Relaxed surfaces of CaSn2Cu2 (P4/nmm)

Miller indices refer to the conventional cell with roughly a = 4.4 Å, c = 10.5 Å. A slab's termination, or an adsorbate's site, needn't be the most stable one. Unless it was free, the lattice is the bulk crystal's, which may come from another functional.

A (112) slab (8 Ca, 16 Cu and 16 Sn atoms), relaxed in RPBE with the first 20 atoms held:
40
Lattice="6.4014 0 0 0 12.7157 0 0 0 24.678" pbc="T T F"
Sn 3.201 3.535 10.276
Cu 3.201 10.001 10.339
Ca 0 4.558 10.872
Cu 1.6 1.524 10.956
Cu 4.801 1.524 10.956
Sn 1.6 7.882 10.956
Sn 4.801 7.882 10.956
Ca 0 11.205 11.04
Cu 3.201 5.762 11.573
Sn 3.201 12.229 11.637
Sn 0 1.923 13.041
Cu 0 8.39 13.104
Ca 3.201 2.947 13.638
Sn 1.6 6.27 13.722
Sn 4.801 6.27 13.722
Cu 1.6 12.628 13.722
Cu 4.801 12.628 13.722
Ca 3.201 9.594 13.806
Cu 0 4.151 14.339
Sn 0 10.618 14.402
Sn 0 5.133 7.3
Cu 0 11.305 7.923
Sn 1.697 9.302 8.064
Sn 4.705 9.302 8.064
Ca 3.201 6.119 8.319
Cu 1.337 3.211 8.47
Cu 5.064 3.211 8.47
Ca 3.201 12.659 8.493
Sn 0 0.98 8.814
Cu 0 7.274 8.788
Sn 3.201 0.456 15.864
Cu 3.201 6.878 15.89
Ca 0 1.494 16.185
Cu 1.863 10.942 16.208
Cu 4.538 10.942 16.208
Ca 0 8.034 16.359
Sn 1.504 4.85 16.614
Sn 4.898 4.85 16.614
Cu 3.201 2.847 16.755
Sn 3.201 9.02 17.378

A (112) slab (8 Ca, 16 Cu and 16 Sn atoms), relaxed in RPBE with the first 20 atoms held:
40
Lattice="6.4014 0 0 0 12.7157 0 0 0 24.678" pbc="T T F"
Sn 0 5.133 6.05
Cu 0 11.305 6.673
Sn 1.697 9.302 6.814
Sn 4.705 9.302 6.814
Ca 3.201 6.119 7.069
Cu 1.337 3.211 7.22
Cu 5.064 3.211 7.22
Ca 3.201 12.659 7.243
Cu 0 7.274 7.538
Sn 0 0.98 7.564
Sn 3.201 3.535 9.026
Cu 3.201 10.001 9.089
Ca 0 4.558 9.622
Cu 1.6 1.524 9.706
Cu 4.801 1.524 9.706
Sn 1.6 7.882 9.706
Sn 4.801 7.882 9.706
Ca 0 11.205 9.79
Cu 3.201 5.762 10.323
Sn 3.201 12.229 10.387
Sn 0 1.867 11.768
Cu 0 8.404 11.858
Ca 3.201 3.005 12.324
Ca 3.201 9.509 12.447
Sn 1.603 6.238 12.498
Sn 4.798 6.238 12.498
Cu 1.811 12.709 12.622
Cu 4.59 12.709 12.622
Cu 0 4.153 13.067
Sn 0 10.772 13.077
Cu 3.201 6.938 14.636
Sn 3.201 0.574 14.858
Cu 1.887 11.013 14.853
Cu 4.514 11.013 14.853
Ca 0 1.566 14.95
Ca 0 8.141 15.056
Sn 1.483 4.935 15.38
Sn 4.918 4.935 15.38
Cu 3.201 2.988 15.571
Sn 3.201 9.106 16.07

A (112) slab with H added as an adsorbate (8 Ca, 16 Cu, 1 H and 16 Sn atoms), relaxed in RPBE with the first 20 atoms held:
41
Lattice="6.4014 0 0 0 12.7157 0 0 0 24.678" pbc="T T F"
Sn 0 5.133 6.05
Cu 0 11.305 6.673
Sn 1.697 9.302 6.814
Sn 4.705 9.302 6.814
Ca 3.201 6.119 7.069
Cu 1.337 3.211 7.22
Cu 5.064 3.211 7.22
Ca 3.201 12.659 7.243
Cu 0 7.274 7.538
Sn 0 0.98 7.564
Sn 3.201 3.535 9.026
Cu 3.201 10.001 9.089
Ca 0 4.558 9.622
Cu 1.6 1.524 9.706
Cu 4.801 1.524 9.706
Sn 1.6 7.882 9.706
Sn 4.801 7.882 9.706
Ca 0 11.205 9.79
Cu 3.201 5.762 10.323
Sn 3.201 12.229 10.387
Sn 0 1.88 11.779
Cu 0 8.328 11.844
Ca 3.201 2.949 12.347
Ca 3.201 9.576 12.442
Sn 1.619 6.233 12.518
Sn 4.782 6.233 12.518
Cu 1.745 12.656 12.573
Cu 4.656 12.656 12.573
Sn 0 10.676 12.953
Cu 0 4.148 13.094
Cu 3.201 7.061 14.68
Sn 3.201 0.275 14.815
Ca 0 1.46 15.006
Ca 0 8.144 15.063
Cu 1.271 11.185 15.265
Cu 5.13 11.185 15.265
Cu 3.201 2.797 15.447
Sn 1.548 4.896 15.364
Sn 4.853 4.896 15.364
Sn 3.201 9.492 15.787
H 0 11.997 16.045

A (112) slab with H added as an adsorbate (8 Ca, 16 Cu, 1 H and 16 Sn atoms), relaxed in RPBE with the first 20 atoms held:
41
Lattice="6.4014 0 0 0 12.7157 0 0 0 24.678" pbc="T T F"
Sn 0 5.133 6.05
Cu 0 11.305 6.673
Sn 1.697 9.302 6.814
Sn 4.705 9.302 6.814
Ca 3.201 6.119 7.069
Cu 1.337 3.211 7.22
Cu 5.064 3.211 7.22
Ca 3.201 12.659 7.243
Cu 0 7.274 7.538
Sn 0 0.98 7.564
Sn 3.201 3.535 9.026
Cu 3.201 10.001 9.089
Ca 0 4.558 9.622
Cu 1.6 1.524 9.706
Cu 4.801 1.524 9.706
Sn 1.6 7.882 9.706
Sn 4.801 7.882 9.706
Ca 0 11.205 9.79
Cu 3.201 5.762 10.323
Sn 3.201 12.229 10.387
Sn 0.009 1.839 11.784
Cu 0.002 8.401 11.852
Ca 3.2 3 12.338
Ca 3.219 9.512 12.433
Sn 1.606 6.251 12.491
Sn 4.792 6.254 12.507
Cu 4.589 12.698 12.643
Cu 1.816 12.669 12.655
Cu 6.4 4.159 13.049
Sn 6.398 10.758 13.037
Cu 3.177 7.047 14.64
Cu 4.493 11.021 14.786
Sn 3.167 0.551 14.893
Cu 1.836 10.966 14.921
Ca 6.37 1.594 14.963
Ca 0.078 8.157 15.016
Sn 1.515 4.957 15.354
Sn 4.896 4.989 15.376
Cu 3.224 2.985 15.553
H 1.516 9.845 16.132
Sn 3.384 9.13 16.257

A (112) slab with H added as an adsorbate (8 Ca, 16 Cu, 1 H and 16 Sn atoms), relaxed in RPBE with the first 20 atoms held:
41
Lattice="6.4014 0 0 0 12.7157 0 0 0 24.678" pbc="T T F"
Sn 0 5.133 6.05
Cu 0 11.305 6.673
Sn 1.697 9.302 6.814
Sn 4.705 9.302 6.814
Ca 3.201 6.119 7.069
Cu 1.337 3.211 7.22
Cu 5.064 3.211 7.22
Ca 3.201 12.659 7.243
Cu 0 7.274 7.538
Sn 0 0.98 7.564
Sn 3.201 3.535 9.026
Cu 3.201 10.001 9.089
Ca 0 4.558 9.622
Cu 1.6 1.524 9.706
Cu 4.801 1.524 9.706
Sn 1.6 7.882 9.706
Sn 4.801 7.882 9.706
Ca 0 11.205 9.79
Cu 3.201 5.762 10.323
Sn 3.201 12.229 10.387
Sn 0 1.853 11.779
Cu 0 8.394 11.863
Ca 3.201 3.013 12.337
Sn 1.612 6.238 12.492
Sn 4.789 6.238 12.492
Ca 3.201 9.516 12.494
Cu 1.815 12.698 12.637
Cu 4.587 12.698 12.637
Sn 0 10.768 13.033
Cu 0 4.162 13.06
Cu 3.201 6.913 14.643
Cu 1.84 11.089 14.849
Cu 4.561 11.089 14.849
Sn 3.201 0.602 14.877
Ca 0 1.592 14.961
Ca 0 8.12 14.998
Sn 1.49 4.943 15.39
Sn 4.911 4.943 15.39
Cu 3.201 3 15.587
Sn 3.201 9.143 15.929
H 3.201 9.132 17.679

A (112) slab with CO added as an adsorbate (1 C, 8 Ca, 16 Cu, 1 O and 16 Sn atoms), relaxed in RPBE with the first 20 atoms held:
42
Lattice="6.4014 0 0 0 12.7157 0 0 0 24.678" pbc="T T F"
Sn 0 5.133 6.05
Cu 0 11.305 6.673
Sn 1.697 9.302 6.814
Sn 4.705 9.302 6.814
Ca 3.201 6.119 7.069
Cu 1.337 3.211 7.22
Cu 5.064 3.211 7.22
Ca 3.201 12.659 7.243
Cu 0 7.274 7.538
Sn 0 0.98 7.564
Sn 3.201 3.535 9.026
Cu 3.201 10.001 9.089
Ca 0 4.558 9.622
Cu 1.6 1.524 9.706
Cu 4.801 1.524 9.706
Sn 1.6 7.882 9.706
Sn 4.801 7.882 9.706
Ca 0 11.205 9.79
Cu 3.201 5.762 10.323
Sn 3.201 12.229 10.387
Sn 0.001 1.822 11.791
Cu 0 8.314 11.844
Ca 3.201 2.937 12.348
Ca 3.2 9.561 12.412
Sn 1.617 6.221 12.51
Sn 4.786 6.221 12.51
Cu 1.795 12.619 12.645
Cu 4.608 12.621 12.643
Sn 6.4 10.664 12.935
Cu 0.001 4.128 13.062
Cu 3.202 7.067 14.675
Sn 3.204 0.33 14.923
Ca 0.002 1.585 15.008
Ca 0.002 8.143 15.037
Cu 1.291 11.204 15.223
Cu 5.118 11.205 15.228
Sn 1.542 4.932 15.362
Sn 4.861 4.932 15.361
Cu 3.202 2.856 15.471
Sn 3.205 9.478 15.799
C 0.007 11.713 16.647
O 0.008 11.968 17.801

A (112) slab with CO added as an adsorbate (1 C, 8 Ca, 16 Cu, 1 O and 16 Sn atoms), relaxed in RPBE with the first 20 atoms held:
42
Lattice="6.4014 0 0 0 12.7157 0 0 0 24.678" pbc="T T F"
Sn 0 5.133 6.05
Cu 0 11.305 6.673
Sn 1.697 9.302 6.814
Sn 4.705 9.302 6.814
Ca 3.201 6.119 7.069
Cu 1.337 3.211 7.22
Cu 5.064 3.211 7.22
Ca 3.201 12.659 7.243
Cu 0 7.274 7.538
Sn 0 0.98 7.564
Sn 3.201 3.535 9.026
Cu 3.201 10.001 9.089
Ca 0 4.558 9.622
Cu 1.6 1.524 9.706
Cu 4.801 1.524 9.706
Sn 1.6 7.882 9.706
Sn 4.801 7.882 9.706
Ca 0 11.205 9.79
Cu 3.201 5.762 10.323
Sn 3.201 12.229 10.387
Sn 0.009 1.916 11.765
Cu 0.006 8.41 11.846
Ca 3.202 3.043 12.318
Sn 1.577 6.229 12.478
Sn 4.778 6.283 12.498
Ca 3.15 9.562 12.491
Cu 1.768 0.002 12.596
Cu 4.68 12.702 12.558
Cu 6.369 4.183 13.078
Sn 0.035 10.739 13.092
Cu 3.15 6.915 14.619
Sn 3.231 0.617 14.735
Cu 4.487 11.082 14.777
Ca 0.026 1.561 14.946
Ca 0.041 8.122 15.038
Cu 1.731 11.137 15.18
Sn 4.884 4.926 15.372
Sn 1.449 4.952 15.437
Cu 3.146 2.992 15.553
Sn 3.312 9.108 15.958
C 0.99 11.624 16.823
O 0.672 11.827 17.923

A (112) slab with CO added as an adsorbate (1 C, 8 Ca, 16 Cu, 1 O and 16 Sn atoms), relaxed in RPBE with the first 20 atoms held:
42
Lattice="6.4014 0 0 0 12.7157 0 0 0 24.678" pbc="T T F"
Sn 0 5.133 6.05
Cu 0 11.305 6.673
Sn 1.697 9.302 6.814
Sn 4.705 9.302 6.814
Ca 3.201 6.119 7.069
Cu 1.337 3.211 7.22
Cu 5.064 3.211 7.22
Ca 3.201 12.659 7.243
Cu 0 7.274 7.538
Sn 0 0.98 7.564
Sn 3.201 3.535 9.026
Cu 3.201 10.001 9.089
Ca 0 4.558 9.622
Cu 1.6 1.524 9.706
Cu 4.801 1.524 9.706
Sn 1.6 7.882 9.706
Sn 4.801 7.882 9.706
Ca 0 11.205 9.79
Cu 3.201 5.762 10.323
Sn 3.201 12.229 10.387
Sn 6.381 2.04 11.738
Cu 0.01 8.365 11.85
Ca 3.181 3.065 12.285
Cu 1.523 0.01 12.401
Sn 1.597 6.23 12.496
Sn 4.773 6.276 12.509
Ca 3.149 9.528 12.474
Cu 4.878 12.665 12.473
Cu 6.376 4.224 13.122
Sn 0.056 10.64 13.155
Sn 3.156 0.536 14.444
Cu 3.167 6.846 14.66
Cu 4.437 11.03 14.733
Ca 6.371 1.595 14.95
Ca 0.06 8.038 15.071
Cu 1.789 11.048 15.226
Sn 4.882 4.855 15.406
Cu 3.166 2.877 15.45
Sn 1.475 4.874 15.464
Sn 3.345 9.045 15.982
C 0.892 11.997 16.529
O 0.308 0.035 17.219

A (112) slab (8 Ca, 16 Cu and 16 Sn atoms), relaxed in RPBE with the first 20 atoms held:
40
Lattice="6.4014 0 0 0 12.7157 0 0 0 24.678" pbc="T T F"
Sn 0 5.133 6.05
Cu 0 11.305 6.673
Sn 1.697 9.302 6.814
Sn 4.705 9.302 6.814
Ca 3.201 6.119 7.069
Cu 1.337 3.211 7.22
Cu 5.064 3.211 7.22
Ca 3.201 12.659 7.243
Cu 0 7.274 7.538
Sn 0 0.98 7.564
Sn 3.201 3.535 9.026
Cu 3.201 10.001 9.089
Ca 0 4.558 9.622
Cu 1.6 1.524 9.706
Cu 4.801 1.524 9.706
Sn 1.6 7.882 9.706
Sn 4.801 7.882 9.706
Ca 0 11.205 9.79
Cu 3.201 5.762 10.323
Sn 3.201 12.229 10.387
Sn 0 1.835 11.787
Cu 0 8.333 11.857
Ca 3.201 2.96 12.352
Sn 1.622 6.235 12.525
Sn 4.78 6.235 12.525
Ca 3.201 9.56 12.488
Cu 1.827 12.674 12.629
Cu 4.574 12.675 12.628
Sn 0 10.729 12.912
Cu 0 4.141 13.061
Cu 3.201 7.04 14.697
Sn 3.201 0.27 14.956
Ca 0 1.493 14.981
Ca 0 8.15 15.076
Cu 1.366 11.067 15.082
Cu 5.037 11.067 15.083
Sn 1.542 4.882 15.361
Sn 4.86 4.882 15.361
Cu 3.201 2.803 15.489
Sn 3.201 9.397 15.963
